K2SnTeO6 (R3)

The starting structure is a guess, made by putting other elements into another crystal's structure, and relaxing or resizing it with learned potentials.

Structure relaxed by r2SCAN in our DFT code. Also run on that structure: the hybrid HSE06 (our DFT code) and RPA@r2SCAN (VASP). Relaxed separately: PBEsol (our DFT code).

Computing times, on virtual CPUs of a shared AMD EPYC server
Method | k-points | One run
r2SCAN (our DFT code) | 6×6×6 | 82 s on 1 CPU
PBEsol (our DFT code) | 6×6×6 | 42 s on 1 CPU
r2SCAN+D3(BJ) (our DFT code) | 6×6×6 | 57 s on 1 CPU
TASK (VASP) | 6×6×6 | not given
HSE06 (our DFT code) | 3×3×3 | 49 s on 1 CPU
RPA@r2SCAN (VASP) | n/a | not given
HSE06+BSE (VASP) | 5×5×5 | not given
One run is the wall time to compute the 10-atom cell from scratch, at fixed geometry with those k-points, plus any analysis of its bands, orbitals and charges, which differs between methods. The time of a method with +BSE in its name includes its semilocal bands and screening, but not the run whose gap it borrows. The RPA's time for a cell covers about twenty starts of its program, on the primitive cell and several k-meshes, which count as one run.

Spin-orbit coupling is left out of the properties listed below, though the crystal holds Te. The RPA's numerical error is about 5 meV per atom in a crystal with a clear gap and 15 in one without, or at times three times that, so it doesn't resolve smaller differences.

Trigonal, R3 (No. 146, hexagonal axes), with a = 5.428 Å, c = 18.210 Å
O 9b (0.4034, 0.0238, 0.2022), 9b (0.6075, 0.0129, 0.0779)
K 3a (0, 0, 0), 3a (0, 0, 0.2832)
Sn 3a (0, 0, 0.4773)
Te 3a (0, 0, 0.8046)

K has 6 O at 2.59 to 2.90 Å; Sn has 6 O at 2.07 to 2.10 Å; Te has 6 O at 1.94 to 1.96 Å.

Property | Method and value
Band gap (eV) | r2SCAN gives 3.33, HSE06 gives 4.39, PBEsol gives 2.62
Formation energy (eV/atom) | r2SCAN gives −1.674, PBEsol gives −1.584, RPA@r2SCAN gives −1.727
Volume per atom (Å³) | r2SCAN gives 15.49, PBEsol gives 15.52
Mean static permittivity | r2SCAN gives 7.1, PBEsol gives 7.8
Bulk modulus (GPa) | PBEsol gives 68
Harmonic-mean electron mass (m_e) | r2SCAN gives 0.470, PBEsol gives 0.466

In r2SCAN the gap is indirect; the valence edge is mainly O p. TASK in the program VASP disagrees on the harmonic-mean electron mass, giving 0.672 m_e. The hybrid M06 in the program VASP has no result, as it failed a test of convergence. Excitons were added by the Bethe-Salpeter equation (HSE06+BSE, in VASP), on PBEsol bands moved rigidly to the gap of HSE06. In tests, such excitons' binding energies lay up to 35% above those of published calculations. The ions are held still. In a polar crystal their screening weakens the real binding, at times severalfold if it is well under 1 eV. The equation's k-mesh and limited bands can put its refractive index 5% off, or 10% near the absorption edge. HSE06's gap is often 1 to 3 eV too narrow in a wide-gap crystal, and about 1 eV in a thin film, which puts the excitons too low by as much, and an index up to 15% too high. In HSE06+BSE, the lowest direct exciton's binding energy is 1.03 eV and the mean refractive index at 589 nm is 1.89. The binding energy counts from the smallest direct gap, and that exciton is dark or weak.

At 0 K, r2SCAN finds no imaginary vibration at the zone centre.